Relaxed structures from a DFT study of an ordered monolayer of the thiol C2H6S (R-SH → RS* + ½ H2, R = ethyl) on bare Cu(111)

They can include metastable forms, forms that only their symmetry keeps from distorting, and reference structures, such as a clean host or a free molecule. Many lattices were held, and may come from another functional. Learned potentials proposed many of the starting structures, and made any amorphous part.

A slab (4 C, 28 Cu, 10 H and 2 S atoms), relaxed in rev-vdW-DF2 with the first 14 atoms held:
44
Lattice="-6.2938 6.5407 0 -3.7763 -2.1802 0 0 0 30" pbc="T T F"
Cu -3.776 -0.727 1
Cu -1.259 -0.727 1
Cu -5.035 1.453 1
Cu -2.518 1.453 1
Cu -8.811 3.634 1
Cu -6.294 3.634 1
Cu -3.776 3.634 1
Cu -2.518 -1.453 3.055
Cu -6.294 0.727 3.055
Cu -3.776 0.727 3.055
Cu -1.259 0.727 3.055
Cu -7.553 2.907 3.055
Cu -5.035 2.907 3.055
Cu -6.294 5.087 3.055
Cu -5.038 -0.003 5.144
Cu -3.768 2.175 5.116
Cu -7.551 4.338 5.131
Cu -2.534 -0.005 5.152
Cu -6.27 2.183 5.165
Cu -10.052 4.365 5.187
Cu -5.056 4.365 5.175
Cu -5.025 1.458 7.245
Cu -2.509 1.468 7.203
Cu -3.767 3.612 7.156
Cu -7.578 5.788 7.154
Cu -3.815 -0.788 7.307
Cu -8.838 3.636 7.306
Cu -6.271 3.625 7.298
S -3.836 0.65 9.085
S -7.54 3.5 9.186
H -1.2 -0.623 9.596
H -6.113 0.927 9.921
C -7.323 5.025 10.224
C -5.135 0.848 10.414
H -6.263 5.023 10.521
H -4.818 2.98 10.678
H -5.105 -0.094 10.986
H -3.014 -1.467 11.098
C -4.839 2.058 11.282
C -8.258 5.012 11.421
H -3.873 1.958 11.801
H -5.629 2.168 12.046
H -8.129 4.097 12.024
H -1.755 -0.66 12.071

A slab (4 C, 28 Cu, 10 H and 2 S atoms), relaxed in rev-vdW-DF2 with the first 14 atoms held:
44
Lattice="5.035 4.3604 0 -6.2938 2.1802 0 0 0 30" pbc="T T F"
Cu -2.518 1.453 1
Cu 0 1.453 1
Cu -3.776 3.634 1
Cu -1.259 3.634 1
Cu 1.259 3.634 1
Cu 3.776 3.634 1
Cu 0 5.814 1
Cu -1.259 0.727 3.055
Cu -5.035 2.907 3.055
Cu -2.518 2.907 3.055
Cu 0 2.907 3.055
Cu 2.517 2.907 3.055
Cu -1.259 5.087 3.055
Cu 1.259 5.087 3.055
Cu -1.253 2.157 5.124
Cu 2.503 4.345 5.141
Cu 0.001 4.363 5.14
Cu -3.773 2.168 5.159
Cu 1.259 2.168 5.177
Cu -2.52 4.32 5.161
Cu -1.242 6.527 5.155
Cu -2.485 1.41 7.206
Cu -1.241 3.614 7.202
Cu 3.777 3.593 7.179
Cu 1.303 3.666 7.247
Cu -0.049 1.386 7.253
Cu -3.766 3.651 7.297
Cu -0.029 5.813 7.289
S 0.093 2.903 9.027
S -3.865 2.225 9.097
H -1.026 4.84 9.92
H -1.992 3.362 10.091
C -0.991 3.788 10.234
H 0.502 0.735 10.387
C -4.789 2.574 10.684
H 2.397 2.347 11.058
H 0.172 5.965 11.188
C -4.085 3.576 11.58
C -0.493 3.603 11.657
H 0.56 3.906 11.767
H -0.577 2.551 11.972
H -3.133 3.174 11.95
H -1.098 4.213 12.35
H 1.576 1.605 12.459

A slab (4 C, 28 Cu, 10 H and 2 S atoms), relaxed in rev-vdW-DF2 with the first 14 atoms held:
44
Lattice="-6.2938 6.5407 0 -3.7763 -2.1802 0 0 0 30" pbc="T T F"
Cu -3.776 -0.727 1
Cu -1.259 -0.727 1
Cu -5.035 1.453 1
Cu -2.518 1.453 1
Cu -8.811 3.634 1
Cu -6.294 3.634 1
Cu -3.776 3.634 1
Cu -2.518 -1.453 3.055
Cu -6.294 0.727 3.055
Cu -3.776 0.727 3.055
Cu -1.259 0.727 3.055
Cu -7.553 2.907 3.055
Cu -5.035 2.907 3.055
Cu -6.294 5.087 3.055
Cu -2.508 -0.014 5.127
Cu -6.3 2.173 5.146
Cu -3.785 2.169 5.139
Cu -5.043 4.355 5.148
Cu -3.781 -2.171 5.176
Cu -5.012 0.009 5.183
Cu -7.538 4.354 5.151
Cu -2.518 1.45 7.166
Cu -8.803 3.581 7.194
Cu -3.799 3.596 7.182
Cu -7.535 5.821 7.235
Cu -3.797 -0.696 7.29
Cu -5.011 1.435 7.304
Cu -6.299 3.637 7.278
S -2.493 -1.311 9.056
S -6.159 2.26 9.098
H -2.866 1.628 9.735
H -0.974 0.1 10.313
H -4.282 3.154 10.343
H -5.931 4.996 10.428
C -2.016 -0.212 10.481
C -2.947 0.962 10.612
C -5.324 2.938 10.616
H -3.99 0.625 10.684
C -6.015 4.17 11.148
H -5.353 2.113 11.343
H -7.079 3.974 11.345
H -2.062 -0.865 11.365
H -2.7 1.552 11.513
H -5.541 4.485 12.096

A slab (2 C, 16 Cu, 5 H and 1 S atoms), relaxed in rev-vdW-DF2 with the first 8 atoms held:
24
Lattice="5.035 0 0 2.5175 4.3604 0 0 0 30" pbc="T T F"
Cu 2.518 1.453 1
Cu 5.035 1.453 1
Cu 3.776 3.634 1
Cu 6.294 3.634 1
Cu 1.259 0.727 3.055
Cu 3.776 0.727 3.055
Cu 2.518 2.907 3.055
Cu 5.035 2.907 3.055
Cu 2.519 0.017 5.121
Cu 5.036 0.02 5.13
Cu 3.779 2.177 5.121
Cu 1.26 2.177 5.18
Cu 3.772 3.657 7.132
Cu 6.295 3.652 7.166
Cu 2.498 1.48 7.281
Cu 5.06 1.501 7.299
S 3.769 1.149 9.143
H 3.613 3.51 9.792
H 6.38 2.484 10.209
C 3.5 2.556 10.333
C 2.132 2.43 10.977
H 4.311 2.477 11.073
H 2.03 1.472 11.512
H 1.97 3.254 11.694

A slab (2 C, 16 Cu, 5 H and 1 S atoms), relaxed in rev-vdW-DF2 with the first 8 atoms held:
24
Lattice="-2.5175 4.3604 0 -3.7763 -2.1802 0 0 0 30" pbc="T T F"
Cu -3.776 -0.727 1
Cu -1.259 -0.727 1
Cu -5.035 1.453 1
Cu -2.518 1.453 1
Cu -2.517 -1.454 3.055
Cu -3.776 0.727 3.055
Cu -1.259 0.727 3.055
Cu -2.517 2.907 3.055
Cu -2.505 0.029 5.125
Cu -6.261 2.19 5.143
Cu -3.761 2.184 5.135
Cu -5.042 0.024 5.172
Cu -1.228 -0.683 7.148
Cu -3.746 -0.707 7.162
Cu -5.027 1.523 7.297
Cu -2.461 1.483 7.299
S -3.747 1.375 9.177
H -1.049 -0.559 9.531
C -3.559 2.919 10.197
H -2.551 2.844 10.633
H -3.113 -1.189 10.798
C -4.64 3.027 11.257
H -1.923 -0.46 11.902
H -4.671 2.13 11.898

A slab (2 C, 16 Cu, 5 H and 1 S atoms), relaxed in rev-vdW-DF2 with the first 8 atoms held:
24
Lattice="-2.5175 4.3604 0 -3.7763 -2.1802 0 0 0 30" pbc="T T F"
Cu -3.776 -0.727 1
Cu -1.259 -0.727 1
Cu -5.035 1.453 1
Cu -2.518 1.453 1
Cu -2.517 -1.454 3.055
Cu -3.776 0.727 3.055
Cu -1.259 0.727 3.055
Cu -2.517 2.907 3.055
Cu -3.743 -2.152 5.149
Cu -2.502 0.011 5.139
Cu -3.74 2.18 5.12
Cu -5.018 -0.017 5.165
Cu -3.715 3.633 7.146
Cu -4.997 1.468 7.159
Cu -3.737 -0.746 7.303
Cu -2.487 1.484 7.29
S -2.977 0.315 9.186
H -5.258 1.129 9.538
C -4.343 1.118 10.159
H -4.04 2.163 10.328
H -1.126 1.513 11.266
C -4.582 0.37 11.462
H -5.376 0.875 12.041
H -3.671 0.343 12.082

A slab (2 C, 20 Cu, 5 H and 1 S atoms), relaxed in rev-vdW-DF2 with the first 10 atoms held:
28
Lattice="-5.035 4.3604 0 -3.7763 -2.1802 0 0 0 30" pbc="T T F"
Cu -3.776 -0.727 1
Cu -1.259 -0.727 1
Cu -7.552 1.453 1
Cu -5.035 1.453 1
Cu -2.518 1.453 1
Cu -2.518 -1.453 3.055
Cu -6.294 0.727 3.055
Cu -3.776 0.727 3.055
Cu -1.259 0.727 3.055
Cu -5.035 2.907 3.055
Cu -5.031 -0.021 5.117
Cu -2.507 -0.028 5.126
Cu -6.307 2.159 5.157
Cu -3.78 2.182 5.159
Cu -5.046 4.314 5.182
Cu -3.788 -0.733 7.174
Cu -5 1.404 7.187
Cu -2.503 1.429 7.191
Cu -1.271 -0.722 7.311
Cu -7.548 1.398 7.327
S -6.726 2.434 9.198
H -4.008 -1.26 9.568
H -2.677 0.873 9.936
C -3.104 -1.243 10.199
C -2.841 0.146 10.751
H -8.284 2.376 11.002
H -3.72 0.487 11.326
H -1.965 0.162 11.417

A slab (2 C, 20 Cu, 5 H and 1 S atoms), relaxed in rev-vdW-DF2 with the first 10 atoms held:
28
Lattice="-5.035 4.3604 0 -3.7763 -2.1802 0 0 0 30" pbc="T T F"
Cu -3.776 -0.727 1
Cu -1.259 -0.727 1
Cu -7.552 1.453 1
Cu -5.035 1.453 1
Cu -2.518 1.453 1
Cu -2.518 -1.453 3.055
Cu -6.294 0.727 3.055
Cu -3.776 0.727 3.055
Cu -1.259 0.727 3.055
Cu -5.035 2.907 3.055
Cu -5.036 -0.016 5.125
Cu -3.785 2.175 5.127
Cu -5.038 4.329 5.144
Cu -2.504 -0.029 5.16
Cu -6.311 2.167 5.195
Cu -3.78 -0.732 7.19
Cu -5.022 1.382 7.2
Cu -2.517 1.438 7.188
Cu -1.295 -0.701 7.324
Cu -7.538 1.44 7.284
S -5.032 3.075 9.111
H -3.81 -0.38 9.585
H -1.476 1.071 10.341
C -4.164 -0.975 10.449
C -8.469 2.061 10.534
H -7.376 2.194 10.554
H -3.973 -0.377 11.358
H -5 3.665 11.421

A slab (2 C, 20 Cu, 5 H and 1 S atoms), relaxed in rev-vdW-DF2 with the first 10 atoms held:
28
Lattice="-5.035 4.3604 0 -3.7763 -2.1802 0 0 0 30" pbc="T T F"
Cu -3.776 -0.727 1
Cu -1.259 -0.727 1
Cu -7.552 1.453 1
Cu -5.035 1.453 1
Cu -2.518 1.453 1
Cu -2.518 -1.453 3.055
Cu -6.294 0.727 3.055
Cu -3.776 0.727 3.055
Cu -1.259 0.727 3.055
Cu -5.035 2.907 3.055
Cu -0.008 0.008 5.134
Cu -6.295 2.172 5.119
Cu -5.038 -0.022 5.15
Cu -2.54 -0.005 5.19
Cu -3.76 2.159 5.157
Cu -7.554 1.452 7.191
Cu -5.037 1.469 7.185
Cu -6.286 3.584 7.191
Cu -3.757 -0.732 7.316
Cu -2.538 1.476 7.318
S -5.036 -0.912 9.195
H -5.783 1.311 9.869
H -4.017 1.098 10.07
C -5 0.63 10.239
C -5.209 0.267 11.701
H -2.418 1.984 11.863
H -4.438 -0.438 12.049
H -5.152 1.175 12.323
